Relaxed structures from a DFT study of the coincidence interface of Mo(110) with Al-terminated α-Al2O3(0001)

They can include metastable forms and reference structures, such as a clean host or a free molecule. Learned potentials proposed many of the starting structures, and made any amorphous part.

A slab (Al32Mo69O48), relaxed in r2SCAN with the first 149 atoms held:
149
Lattice="6.3667 5.1451 0 -5.4572 7.7176 0 0 0 31.2467" pbc="T T F"
Mo -0.022 2.176 5.015
Mo -0.93 4.749 5.017
Mo 1.798 4.745 5.018
Mo 4.527 4.751 5.015
Mo -4.573 7.323 5.015
Mo -1.841 7.322 5.021
Mo 0.886 7.32 5.014
Mo 3.616 7.324 5.021
Mo -2.753 9.893 5.019
Mo -0.024 9.897 5.015
Mo 2.705 9.895 5.019
Mo -1.841 3.462 7.141
Mo 0.886 3.466 7.139
Mo 3.617 3.461 7.144
Mo -2.752 6.037 7.138
Mo -0.021 6.036 7.141
Mo 2.706 6.038 7.14
Mo 5.436 6.035 7.139
Mo -3.662 8.612 7.142
Mo -0.931 8.604 7.14
Mo 1.794 8.613 7.141
Mo 0.885 11.181 7.14
Mo -0.023 2.177 9.386
Mo 1.797 4.747 9.384
Mo -0.937 4.754 9.383
Mo 4.522 4.751 9.381
Mo -4.566 7.32 9.383
Mo -1.842 7.329 9.383
Mo 0.889 7.322 9.386
Mo 3.615 7.32 9.375
Mo -2.75 9.895 9.372
Mo -0.025 9.899 9.388
Mo 2.705 9.892 9.38
Mo -1.837 3.471 11.614
Mo 0.899 3.46 11.601
Mo 3.622 3.46 11.62
Mo -2.756 6.04 11.62
Mo -0.024 6.035 11.606
Mo 2.703 6.039 11.617
Mo 5.434 6.033 11.604
Mo -3.668 8.608 11.624
Mo -0.937 8.61 11.613
Mo 1.801 8.612 11.612
Mo 0.886 11.183 11.606
Mo -0.043 2.182 13.821
Mo 4.528 4.73 13.841
Mo -0.913 4.75 13.814
Mo 1.797 4.772 13.827
Mo -1.849 7.305 13.847
Mo 0.879 7.328 13.848
Mo 3.62 7.316 13.826
Mo -0.008 9.889 13.843
Mo 2.707 9.913 13.848
Mo -4.575 7.348 13.852
Mo -2.754 9.9 13.857
Mo -1.833 3.528 16.04
Mo 0.971 3.498 16.036
Mo 3.634 3.489 16.031
Mo -2.795 6.05 16.02
Mo -0.018 6.036 16.048
Mo 2.722 6.051 16.017
Mo 5.439 6.063 16.049
Mo -3.732 8.586 16.061
Mo -1.005 8.554 16.055
Mo 1.856 8.632 16.086
Mo 0.832 11.146 16.083
Mo -0.369 2.613 17.942
Mo 1.006 7.419 18.014
Mo -0.128 9.695 18.043
Al -2.178 7.958 18.51
Al 1.792 4.387 18.75
Al 0.884 12.7 18.71
Al 3.488 8.955 18.784
O -3.837 7.867 19.445
O -1.867 9.586 19.427
O -1.219 3.869 19.545
O 3.341 4.592 19.55
O 0.885 5.788 19.474
O 5.48 6.383 19.522
O 2.852 7.402 19.519
O 1.076 2.916 19.579
O -1.644 6.672 19.562
O 2.698 10.286 19.609
O 0.232 11.228 19.558
O 0.618 8.524 19.7
Al -0.643 5.465 20.39
Al 3.876 6.11 20.37
Al -3.364 9.378 20.462
Al 1.232 10.014 20.563
Al 4.188 3.404 20.729
Al -3.052 6.54 20.762
Al -0.354 2.747 20.864
Al 1.479 7.277 20.88
O 0.665 1.459 21.723
O 2.653 3.024 21.691
O 0.207 4.329 21.694
O 4.749 4.974 21.678
O -2.047 5.297 21.737
O 2.479 5.97 21.723
O -0.079 6.884 21.729
O 4.447 7.53 21.709
O -2.538 8.181 21.691
O -0.249 9.86 21.746
O 1.759 11.416 21.73
O 2.02 8.83 21.797
Al -0.935 8.298 22.548
Al 1.809 4.424 22.565
Al 3.635 8.933 22.606
Al 0.882 12.788 22.575
Al 2.056 1.662 23.04
Al -0.671 5.551 23.024
Al 3.874 6.179 23.011
Al 1.138 10.037 23.088
O 1.207 3.058 23.893
O -1.347 4.009 23.903
O 3.196 4.647 23.881
O 0.908 5.647 23.931
O 5.453 6.29 23.923
O -1.527 6.921 23.913
O 3.035 7.556 23.926
O -4.084 7.865 23.902
O 0.46 8.507 23.906
O -1.824 9.506 23.931
O 0.296 11.431 23.918
O 2.727 10.155 23.964
Al -0.328 2.75 24.92
Al -3.057 6.608 24.934
Al 1.49 7.251 24.928
Al -1.242 11.111 24.921
Al 1.786 4.489 25.171
Al 6.333 5.13 25.184
Al -0.945 8.343 25.176
Al 3.608 8.992 25.204
O 0.473 1.491 26.051
O -1.781 2.626 26.08
O 2.758 3.27 26.062
O 0.288 4.145 26.078
O 4.827 4.793 26.08
O -2.252 5.35 26.075
O 2.288 5.988 26.056
O -4.52 6.485 26.083
O 0.032 7.129 26.074
O -2.445 8.008 26.089
O 2.102 8.649 26.1
O -0.438 9.851 26.053
Al -0.595 5.572 26.235
Al 3.943 6.219 26.226
Al -3.33 9.433 26.236
Al 1.216 10.075 26.259

A slab (Al32Mo71O48), relaxed in r2SCAN with the first 151 atoms held:
151
Lattice="6.3667 5.1451 0 -5.4572 7.7176 0 0 0 31.411" pbc="T T F"
Mo -0.711 2.569 5.019
Mo -5.257 7.713 5.018
Mo 2.016 2.574 5.021
Mo -1.62 5.143 5.019
Mo 1.11 5.147 5.018
Mo 3.841 5.143 5.017
Mo -2.528 7.718 5.018
Mo 0.2 7.72 5.019
Mo 2.927 7.715 5.017
Mo -0.709 10.291 5.015
Mo 2.017 10.288 5.018
Mo 1.111 1.288 7.142
Mo -2.529 3.859 7.144
Mo 0.199 3.858 7.145
Mo 2.929 3.857 7.141
Mo -3.438 6.431 7.144
Mo -0.71 6.431 7.142
Mo 2.02 6.429 7.141
Mo 4.748 6.433 7.142
Mo -1.62 9.003 7.142
Mo 1.108 9.003 7.141
Mo 0.2 11.576 7.144
Mo -0.709 2.573 9.381
Mo 2.018 2.57 9.383
Mo -1.619 5.146 9.382
Mo 1.11 5.139 9.382
Mo 3.838 5.145 9.388
Mo -5.26 7.72 9.382
Mo -2.532 7.718 9.379
Mo 0.201 7.714 9.379
Mo 2.929 7.717 9.385
Mo -0.709 10.287 9.383
Mo 2.02 10.291 9.386
Mo 1.104 1.287 11.619
Mo -2.521 3.847 11.615
Mo 0.205 3.856 11.614
Mo 2.934 3.866 11.614
Mo -3.445 6.422 11.607
Mo -0.713 6.433 11.603
Mo 2.018 6.432 11.616
Mo 4.74 6.425 11.622
Mo -1.618 9.011 11.61
Mo 1.114 9.006 11.619
Mo 0.202 11.582 11.616
Mo 2.029 2.578 13.848
Mo -1.632 5.132 13.825
Mo 1.122 5.143 13.841
Mo 3.843 5.156 13.829
Mo -5.268 7.713 13.845
Mo -2.536 7.712 13.827
Mo 0.223 7.73 13.813
Mo -0.71 10.297 13.831
Mo 2.017 10.283 13.827
Mo -0.714 2.568 13.881
Mo 2.933 7.707 13.856
Mo -0.748 6.381 15.946
Mo -1.588 8.975 15.994
Mo 0.243 11.598 16.043
Mo 1.127 1.273 16.079
Mo -2.562 3.832 16.086
Mo 0.246 3.906 16.07
Mo 2.969 3.901 16.11
Mo -3.468 6.419 16.1
Mo 4.784 6.444 16.139
Mo 2.024 6.471 16.1
Mo 1.094 8.964 16.096
Mo 2.071 2.542 18.006
Mo -0.548 2.731 18.131
Mo -2.431 7.735 18.093
Mo -1.706 5.055 18.157
Mo 0.06 7.22 18.154
Al -0.58 10.152 18.22
Al 2.442 5.505 18.614
Al 2.549 8.555 18.576
Al 0.953 12.668 18.725
O -3.502 4.967 19.601
O 0.972 5.857 19.649
O 3.054 7.136 19.627
O -1.85 9.695 19.551
O 0.286 11.096 19.595
O -0.771 1.151 19.666
O -1.493 6.577 19.681
O -3.819 7.682 19.715
O 0.954 8.435 19.657
O 1.153 2.703 19.792
O -1.049 3.893 19.808
O 3.464 4.602 19.759
Al 4.11 6.049 20.635
Al 1.334 9.937 20.601
Al -0.429 5.38 20.674
Al -3.26 9.221 20.668
Al -2.935 6.452 20.904
Al -1.197 11.074 20.888
Al -0.196 2.667 21.016
Al 1.633 7.167 20.964
O -2.387 8.069 21.823
O -0.126 9.744 21.818
O 1.874 11.291 21.834
O 0.793 1.358 21.943
O 2.775 2.927 21.893
O 0.361 4.246 21.915
O 4.895 4.869 21.874
O -1.912 5.242 21.905
O 2.626 5.899 21.925
O 0.066 6.813 21.873
O 4.611 7.442 21.887
O 2.165 8.742 21.873
Al -2.603 3.709 22.733
Al 1.964 4.349 22.744
Al -0.797 8.215 22.692
Al 1.03 12.676 22.74
Al -0.536 5.46 23.228
Al 4.01 6.1 23.215
Al -3.281 9.313 23.227
Al 1.276 9.935 23.182
O 0.597 8.421 24.036
O 1.344 2.977 24.099
O -1.214 3.921 24.067
O 3.334 4.563 24.067
O 1.043 5.568 24.121
O 5.585 6.202 24.119
O -1.391 6.84 24.071
O 3.167 7.482 24.085
O -3.945 7.767 24.059
O -1.684 9.417 24.076
O 2.858 10.064 24.09
O 0.437 11.325 24.055
Al -0.193 2.666 25.106
Al -2.924 6.517 25.084
Al 1.626 7.166 25.089
Al -1.102 11.02 25.078
Al -2.627 3.756 25.345
Al -5.351 7.618 25.35
Al -0.812 8.255 25.32
Al 1.922 4.402 25.36
O 0.612 1.4 26.234
O -1.651 2.542 26.248
O 2.902 3.179 26.24
O 4.97 4.696 26.247
O -2.118 5.263 26.216
O 2.432 5.907 26.23
O -4.381 6.395 26.234
O 0.165 7.048 26.23
O -2.31 7.922 26.24
O 2.236 8.564 26.246
O -0.303 9.758 26.2
O 0.421 4.064 26.269
Al -0.464 5.493 26.405
Al 4.09 6.127 26.396
Al -3.191 9.345 26.422
Al 1.349 9.987 26.392

A slab (Al32Mo70O48), relaxed in r2SCAN with the first 150 atoms held:
150
Lattice="6.3667 5.1451 0 -5.4572 7.7176 0 0 0 31.3587" pbc="T T F"
Mo -0.552 2.072 5.013
Mo -5.1 7.214 5.012
Mo 2.172 2.073 5.013
Mo -1.462 4.643 5.013
Mo 1.27 4.649 5.012
Mo 3.997 4.646 5.012
Mo -2.369 7.218 5.014
Mo 0.356 7.22 5.013
Mo 3.086 7.218 5.014
Mo -0.554 9.795 5.012
Mo 2.175 9.792 5.012
Mo -2.372 3.362 7.136
Mo 0.356 3.359 7.138
Mo 3.086 3.36 7.138
Mo -3.281 5.933 7.138
Mo -0.55 5.933 7.138
Mo 2.177 5.932 7.135
Mo 4.906 5.934 7.136
Mo -4.189 8.507 7.137
Mo -1.463 8.504 7.137
Mo 1.266 8.505 7.136
Mo 0.358 11.078 7.139
Mo -0.553 2.078 9.373
Mo 2.175 2.072 9.376
Mo 1.268 4.643 9.38
Mo 3.996 4.646 9.381
Mo -1.462 4.651 9.379
Mo -5.1 7.223 9.377
Mo -2.368 7.221 9.377
Mo 0.36 7.215 9.376
Mo 3.086 7.219 9.378
Mo -0.553 9.786 9.377
Mo 2.175 9.793 9.382
Mo -2.36 3.355 11.605
Mo 0.364 3.362 11.603
Mo 3.096 3.368 11.605
Mo -3.286 5.925 11.606
Mo -0.554 5.929 11.607
Mo 2.172 5.942 11.609
Mo 4.896 5.927 11.617
Mo -4.194 8.502 11.605
Mo -1.457 8.509 11.608
Mo 1.276 8.511 11.615
Mo 0.356 11.079 11.606
Mo -0.573 2.071 13.829
Mo 2.183 2.08 13.826
Mo -1.462 4.651 13.832
Mo 1.3 4.65 13.836
Mo 3.999 4.656 13.818
Mo -2.374 7.215 13.826
Mo 0.369 7.225 13.838
Mo 2.175 9.783 13.805
Mo 1.26 12.348 13.842
Mo 3.086 7.224 13.853
Mo -0.551 9.806 13.853
Mo 0.424 3.414 15.994
Mo -0.573 5.911 16.02
Mo -4.263 8.476 16.004
Mo -1.459 8.503 16.028
Mo 0.345 11.109 16.013
Mo -2.365 3.347 16.084
Mo 3.107 3.389 16.136
Mo -3.292 5.899 16.067
Mo 2.16 5.949 16.066
Mo 4.895 5.971 16.11
Mo 1.264 8.5 16.12
Mo 2.112 1.924 17.988
Mo -0.497 2.506 18.009
Mo 0.309 7.08 18.015
Mo -2.383 7.221 18.001
Al -0.468 9.677 18.462
Al 1.901 4.552 18.735
Al 0.838 12.664 18.753
Al 3.44 8.871 18.877
O 0.191 11.123 19.526
O 1.139 2.893 19.61
O -1.225 3.804 19.629
O 0.882 5.767 19.604
O -3.878 7.812 19.574
O 0.56 8.534 19.601
O -1.903 9.714 19.605
O 3.353 4.627 19.715
O 5.504 6.338 19.685
O -1.594 6.601 19.716
O 2.891 7.391 19.715
O 2.71 10.275 19.67
Al -0.636 5.352 20.527
Al 3.883 6.122 20.527
Al 1.214 9.961 20.583
Al -3.325 9.291 20.664
Al -0.354 2.672 20.94
Al 4.159 3.418 20.859
Al -3.044 6.495 20.874
Al 1.469 7.224 20.885
O 0.682 1.421 21.842
O 2.645 2.984 21.842
O 0.213 4.253 21.785
O 4.757 4.934 21.811
O -2.051 5.238 21.849
O -0.07 6.837 21.818
O 4.473 7.484 21.85
O -2.523 8.116 21.813
O 1.994 8.794 21.84
O -0.259 9.82 21.806
O 1.74 11.375 21.798
O 2.471 5.939 21.855
Al -0.912 8.248 22.641
Al 1.802 4.401 22.679
Al 3.611 8.878 22.696
Al 0.888 12.742 22.687
Al -0.684 5.506 23.138
Al 3.871 6.137 23.135
Al 1.131 10.001 23.146
Al -3.404 9.358 23.192
O 1.198 3.023 24.027
O -1.353 3.968 24.013
O 3.192 4.608 24.006
O 0.897 5.598 24.039
O 5.452 6.249 24.048
O -1.529 6.881 24.015
O 3.025 7.523 24.026
O -4.085 7.825 24.007
O 0.457 8.471 23.991
O -1.819 9.471 24.042
O 2.716 10.112 24.044
O 0.297 11.385 24.017
Al -0.336 2.712 25.042
Al -3.062 6.567 25.033
Al 1.483 7.212 25.025
Al -1.243 11.071 25.032
Al 1.779 4.445 25.291
Al -0.95 8.307 25.274
Al 3.601 8.95 25.295
Al 0.873 12.811 25.296
O 0.471 1.45 26.173
O -1.793 2.586 26.188
O 2.756 3.228 26.183
O 0.281 4.109 26.202
O 4.826 4.75 26.195
O -2.262 5.31 26.169
O 2.283 5.951 26.161
O -4.52 6.446 26.183
O 0.026 7.091 26.168
O -2.448 7.969 26.191
O 2.096 8.609 26.192
O -0.44 9.809 26.159
Al -0.605 5.536 26.336
Al 3.938 6.176 26.337
Al 1.213 10.036 26.345
Al -3.332 9.393 26.371

A slab (Al32Mo69O48), relaxed in r2SCAN with the first 149 atoms held:
149
Lattice="6.3667 5.1451 0 -5.4572 7.7176 0 0 0 31.2432" pbc="T T F"
Mo -1.311 2.913 5.017
Mo 5.965 5.486 5.014
Mo 1.418 2.908 5.013
Mo -2.221 5.486 5.018
Mo 0.508 5.484 5.015
Mo 3.234 5.483 5.018
Mo -3.132 8.06 5.013
Mo -0.405 8.056 5.016
Mo 2.325 8.057 5.015
Mo -1.31 10.628 5.016
Mo 1.418 10.631 5.015
Mo 0.507 1.624 7.139
Mo -0.4 4.197 7.137
Mo 2.327 4.199 7.138
Mo 5.056 4.195 7.141
Mo -4.043 6.769 7.139
Mo -1.314 6.769 7.137
Mo 1.415 6.769 7.14
Mo 4.145 6.77 7.139
Mo -2.224 9.343 7.14
Mo 0.508 9.34 7.14
Mo 3.235 9.343 7.141
Mo -1.313 2.908 9.384
Mo 1.417 2.912 9.385
Mo -2.219 5.482 9.377
Mo 0.504 5.487 9.379
Mo 3.235 5.479 9.378
Mo 5.96 5.481 9.378
Mo -3.132 8.053 9.382
Mo -0.403 8.062 9.384
Mo 2.329 8.052 9.383
Mo -1.312 10.63 9.376
Mo 1.418 10.629 9.381
Mo 0.512 1.622 11.609
Mo -0.415 4.191 11.616
Mo 2.324 4.194 11.608
Mo 5.051 4.194 11.615
Mo -4.044 6.772 11.611
Mo -1.312 6.766 11.619
Mo 1.42 6.767 11.606
Mo 4.157 6.776 11.61
Mo -2.23 9.338 11.614
Mo 0.498 9.34 11.599
Mo 3.223 9.348 11.606
Mo -1.311 2.919 13.809
Mo 1.401 2.902 13.84
Mo 0.505 5.468 13.839
Mo 3.24 5.483 13.829
Mo -0.414 8.036 13.828
Mo 2.321 8.057 13.817
Mo -1.317 10.615 13.833
Mo 1.428 10.635 13.834
Mo -2.219 5.492 13.852
Mo 5.961 5.481 13.853
Mo -3.129 8.067 13.857
Mo 0.529 1.598 16.004
Mo 2.366 4.151 16.016
Mo 1.476 6.81 16.021
Mo -2.261 9.269 16.04
Mo 0.401 9.299 16.013
Mo -0.38 4.231 16.09
Mo 5.123 4.195 16.106
Mo -4.058 6.717 16.098
Mo -1.308 6.743 16.059
Mo 4.167 6.788 16.054
Mo 3.231 9.357 16.065
Mo 3.255 5.395 17.953
Mo 0.68 5.718 18.014
Mo 1.45 10.229 17.961
Al 1.421 3.118 18.443
Al 0.016 0.129 18.709
Al -0.895 8.503 18.776
Al -2.54 3.957 18.861
O 0.684 1.684 19.407
O 2.783 3.09 19.542
O 0.327 4.276 19.527
O 4.761 5.059 19.493
O 0.037 7.098 19.482
O -1.976 5.452 19.632
O 2.475 6.194 19.612
O -4.568 6.493 19.551
O 4.552 7.7 19.607
O -2.418 8.237 19.595
O 2.141 8.998 19.591
O -0.142 9.975 19.554
Al 4.256 3.52 20.423
Al -2.965 6.741 20.415
Al -0.317 2.842 20.51
Al 1.541 7.447 20.468
Al -0.583 5.591 20.829
Al 3.952 6.302 20.787
Al -3.228 9.445 20.772
Al 1.246 10.141 20.884
O -0.834 1.447 21.71
O 1.153 2.996 21.721
O 3.434 4.684 21.691
O 0.971 5.978 21.718
O -3.844 7.9 21.691
O 0.7 8.549 21.724
O -1.712 9.832 21.738
O 0.234 11.421 21.726
O -1.096 4.028 21.756
O -3.564 5.34 21.757
O -1.563 6.893 21.757
O 2.957 7.563 21.762
Al 1.832 4.563 22.54
Al 0.024 0.078 22.584
Al -2.711 3.937 22.611
Al -0.897 8.43 22.6
Al -2.962 6.679 23.036
Al -1.148 11.186 23.035
Al -0.225 2.82 23.064
Al 1.585 7.314 23.059
O 0.614 1.433 23.918
O 2.731 3.351 23.931
O 0.449 4.352 23.896
O 4.992 4.995 23.902
O -2.118 5.297 23.933
O 2.436 5.936 23.914
O -4.543 6.574 23.943
O -2.286 8.209 23.909
O 2.26 8.851 23.922
O -0.293 9.805 23.926
O -1.813 2.709 23.952
O 0.006 7.216 23.953
Al 2.152 1.75 24.929
Al -0.578 5.607 24.937
Al 3.97 6.25 24.932
Al 1.24 10.111 24.942
Al -2.695 3.868 25.208
Al 1.858 4.515 25.17
Al -5.423 7.728 25.191
Al -0.874 8.372 25.201
O 1.349 3.012 26.054
O -1.188 4.208 26.102
O 3.355 4.852 26.086
O 0.882 5.729 26.075
O 5.428 6.375 26.082
O -1.379 6.868 26.073
O 3.166 7.507 26.074
O -3.921 8.072 26.094
O 0.627 8.712 26.106
O -1.851 9.592 26.083
O 2.698 10.235 26.092
O 0.44 11.372 26.07
Al 4.241 3.429 26.241
Al -3.036 6.646 26.244
Al -0.302 2.782 26.255
Al 1.51 7.284 26.251

A slab (Al32Mo69O48), relaxed in r2SCAN with the first 149 atoms held:
149
Lattice="6.3667 5.1451 0 -5.4572 7.7176 0 0 0 31.2325" pbc="T T F"
Mo -1.68 2.904 5.018
Mo 5.596 5.477 5.016
Mo 1.049 2.899 5.015
Mo -2.589 5.478 5.019
Mo 0.139 5.475 5.017
Mo 2.865 5.475 5.02
Mo -0.773 8.049 5.017
Mo -3.502 8.051 5.015
Mo 1.956 8.05 5.017
Mo -1.68 10.619 5.017
Mo 1.048 10.623 5.016
Mo 0.139 1.618 7.14
Mo -0.769 4.189 7.139
Mo 1.959 4.192 7.14
Mo 4.688 4.188 7.143
Mo -4.411 6.762 7.141
Mo -1.683 6.761 7.138
Mo 1.046 6.761 7.142
Mo 3.776 6.762 7.14
Mo -2.591 9.336 7.142
Mo 0.139 9.333 7.142
Mo 2.866 9.334 7.142
Mo -1.68 2.902 9.385
Mo 1.051 2.904 9.386
Mo -2.586 5.478 9.378
Mo 0.138 5.481 9.38
Mo 2.867 5.473 9.38
Mo 5.592 5.475 9.379
Mo -3.499 8.048 9.383
Mo 1.961 8.047 9.383
Mo -0.77 8.055 9.386
Mo -1.68 10.624 9.378
Mo 1.052 10.623 9.382
Mo 0.149 1.617 11.611
Mo -0.779 4.185 11.615
Mo 1.958 4.188 11.613
Mo 4.688 4.19 11.618
Mo -4.411 6.768 11.612
Mo -1.677 6.763 11.618
Mo 1.058 6.762 11.611
Mo 3.791 6.768 11.61
Mo -2.596 9.336 11.618
Mo 0.129 9.338 11.602
Mo 2.855 9.339 11.61
Mo -1.675 2.912 13.805
Mo 1.036 2.902 13.849
Mo -2.587 5.487 13.836
Mo 0.138 5.475 13.839
Mo 2.881 5.474 13.836
Mo -0.773 8.035 13.826
Mo 1.952 8.05 13.81
Mo 1.062 10.627 13.833
Mo 5.603 5.478 13.857
Mo -3.484 8.065 13.854
Mo -1.677 10.61 13.854
Mo 0.192 1.597 16.021
Mo 1.987 4.175 16.038
Mo 1.077 6.756 16.035
Mo 3.806 6.753 16.043
Mo -2.598 9.303 16.041
Mo 0.064 9.283 16.037
Mo 2.856 9.316 16.045
Mo -0.794 4.175 16.062
Mo 4.778 4.176 16.118
Mo -4.411 6.745 16.077
Mo -1.688 6.748 16.072
Mo 3.033 5.369 17.952
Mo 0.055 5.575 17.959
Mo 1.318 10.206 17.956
Al 1.377 3.122 18.458
Al 0.002 0.125 18.711
Al -2.57 3.913 18.795
Al -0.893 8.477 18.762
O 0.671 1.679 19.418
O 2.769 3.085 19.526
O 4.741 5.043 19.45
O -1.918 5.444 19.522
O -4.57 6.469 19.523
O 0.028 7.08 19.501
O -1.805 2.57 19.599
O 0.338 4.27 19.56
O 2.529 6.211 19.631
O -2.432 8.223 19.557
O 2.133 8.996 19.562
O -0.161 9.952 19.57
Al 4.246 3.524 20.402
Al -2.96 6.721 20.375
Al 1.547 7.431 20.439
Al -0.326 2.84 20.519
Al -0.558 5.587 20.845
Al 3.968 6.299 20.761
Al -3.232 9.435 20.755
Al 1.247 10.13 20.871
O -0.831 1.441 21.703
O 1.156 2.989 21.721
O 3.444 4.673 21.684
O -3.538 5.33 21.706
O 0.988 5.968 21.72
O -1.562 6.881 21.726
O -3.839 7.885 21.667
O 0.711 8.539 21.709
O -1.714 9.82 21.72
O 0.241 11.414 21.709
O -1.092 4.033 21.753
O 2.968 7.563 21.753
Al 1.846 4.553 22.537
Al 0.029 0.068 22.568
Al -2.706 3.928 22.596
Al -0.889 8.424 22.579
Al -2.955 6.675 23.012
Al 1.598 7.306 23.04
Al -1.142 11.179 23.017
Al -0.215 2.814 23.063
O 0.623 1.423 23.905
O -1.803 2.703 23.944
O 2.74 3.345 23.922
O 0.457 4.345 23.891
O 5 4.988 23.89
O -2.112 5.295 23.914
O 2.445 5.931 23.908
O -4.535 6.564 23.916
O 0.013 7.209 23.932
O -2.278 8.201 23.886
O 2.269 8.85 23.905
O -0.286 9.798 23.906
Al -0.57 5.602 24.922
Al 3.978 6.243 24.922
Al -3.296 9.46 24.914
Al 1.249 10.104 24.923
Al -2.688 3.863 25.194
Al 1.865 4.509 25.165
Al -5.415 7.722 25.173
Al -0.865 8.366 25.179
O 1.356 3.003 26.043
O -1.182 4.204 26.089
O 3.364 4.845 26.078
O 0.889 5.724 26.065
O 5.438 6.368 26.07
O -1.37 6.863 26.055
O 3.175 7.502 26.063
O -3.911 8.062 26.074
O 0.635 8.706 26.086
O -1.842 9.584 26.064
O 2.705 10.23 26.076
O 0.449 11.365 26.05
Al -0.296 2.778 26.244
Al -3.025 6.639 26.229
Al 1.519 7.278 26.238
Al -1.207 11.138 26.222

A slab (Al32Mo68O48), relaxed in r2SCAN with the first 148 atoms held:
148
Lattice="6.3667 5.1451 0 -5.4572 7.7176 0 0 0 31.1172" pbc="T T F"
Mo 0.412 2.053 5.015
Mo -0.495 4.628 5.016
Mo -3.225 4.631 5.016
Mo 2.231 4.625 5.016
Mo 4.962 4.628 5.015
Mo -4.137 7.2 5.012
Mo -1.406 7.203 5.019
Mo 1.322 7.203 5.016
Mo 4.05 7.201 5.017
Mo -2.317 9.772 5.016
Mo 0.412 9.778 5.012
Mo -0.495 0.771 7.136
Mo -1.407 3.342 7.139
Mo 1.322 3.345 7.139
Mo 4.051 3.343 7.141
Mo -2.316 5.915 7.137
Mo 0.414 5.914 7.139
Mo 3.143 5.918 7.14
Mo -3.226 8.491 7.141
Mo -0.498 8.485 7.14
Mo 2.228 8.489 7.138
Mo 1.322 11.06 7.138
Mo 0.41 2.056 9.384
Mo -3.226 4.629 9.382
Mo -0.499 4.632 9.382
Mo 2.23 4.625 9.384
Mo 4.959 4.628 9.383
Mo -4.132 7.201 9.378
Mo -1.404 7.205 9.378
Mo 1.324 7.202 9.381
Mo 4.05 7.197 9.374
Mo -2.317 9.771 9.375
Mo 0.41 9.777 9.385
Mo -0.489 0.764 11.606
Mo -1.402 3.349 11.61
Mo 1.342 3.332 11.605
Mo 4.06 3.34 11.617
Mo -2.33 5.921 11.616
Mo 0.408 5.915 11.611
Mo 3.142 5.913 11.615
Mo -3.22 8.486 11.617
Mo -0.501 8.492 11.614
Mo 2.234 8.491 11.605
Mo 1.322 11.061 11.61
Mo 0.408 2.054 13.814
Mo -0.477 4.631 13.789
Mo 2.256 4.636 13.836
Mo 4.953 4.594 13.845
Mo -3.224 4.655 13.833
Mo 1.315 7.205 13.823
Mo 4.052 7.182 13.816
Mo 0.427 9.788 13.848
Mo -4.149 7.218 13.883
Mo -1.424 7.202 13.862
Mo -2.313 9.76 13.888
Mo -0.489 0.771 16.018
Mo 1.368 3.345 16.015
Mo -1.449 3.438 15.956
Mo 0.421 5.898 16.005
Mo 3.152 5.915 16.035
Mo -2.362 5.987 16.017
Mo 2.247 8.521 15.997
Mo 4.061 3.333 16.081
Mo -3.254 8.516 16.124
Mo -0.53 8.455 16.055
Mo 1.28 11.068 16.052
Mo -0.208 2.553 17.898
Mo 1.307 7.318 17.882
Al 1.842 4.384 18.701
Al 3.557 8.942 18.704
Al -1.102 8.266 18.809
Al 0.898 12.693 18.773
O -0.878 1.29 19.44
O -1.162 3.876 19.414
O 3.392 4.643 19.421
O 0.928 5.78 19.384
O -1.595 6.707 19.442
O 2.893 7.412 19.441
O -1.875 9.679 19.434
O 2.708 10.272 19.422
O 0.234 11.218 19.41
O 1.108 2.929 19.51
O -3.896 7.844 19.459
O 0.583 8.401 19.519
Al -0.628 5.476 20.302
Al 3.909 6.116 20.317
Al 1.19 9.995 20.32
Al -3.352 9.319 20.357
Al -3.071 6.568 20.57
Al -1.254 11.085 20.553
Al -0.325 2.757 20.806
Al 1.495 7.262 20.805
O 0.675 1.47 21.645
O 2.666 3.038 21.597
O 0.226 4.34 21.594
O 4.77 4.979 21.57
O -2.039 5.299 21.587
O 2.5 5.968 21.626
O -0.065 6.879 21.628
O 4.461 7.541 21.604
O -2.518 8.172 21.604
O 2.031 8.828 21.62
O -0.232 9.824 21.595
O 1.766 11.385 21.597
Al 1.836 4.416 22.473
Al -0.925 8.298 22.46
Al 3.631 8.952 22.479
Al 0.91 12.766 22.454
Al -0.661 5.549 22.918
Al 3.899 6.178 22.924
Al -3.38 9.389 22.928
Al 1.152 10.046 22.911
O 1.225 3.063 23.797
O -1.334 4.01 23.78
O 3.215 4.653 23.785
O 0.923 5.647 23.825
O 5.469 6.296 23.826
O -1.509 6.918 23.803
O 3.044 7.561 23.802
O -4.068 7.864 23.788
O 0.479 8.512 23.781
O -1.805 9.508 23.825
O 2.741 10.148 23.819
O 0.311 11.425 23.791
Al -0.311 2.752 24.816
Al -3.045 6.609 24.809
Al 1.505 7.253 24.812
Al -1.222 11.111 24.81
Al 1.803 4.492 25.074
Al 6.351 5.134 25.067
Al -0.927 8.346 25.069
Al 3.62 8.99 25.074
O 0.49 1.492 25.946
O -2.242 5.349 25.945
O 2.309 5.994 25.947
O -0.422 9.852 25.944
O -1.769 2.629 25.962
O 2.777 3.27 25.959
O 0.3 4.15 25.974
O 4.849 4.791 25.97
O -4.501 6.484 25.957
O 0.049 7.13 25.961
O -2.428 8.007 25.975
O 2.118 8.651 25.974
Al -0.586 5.576 26.118
Al 3.966 6.218 26.119
Al -3.311 9.433 26.128
Al 1.233 10.076 26.125
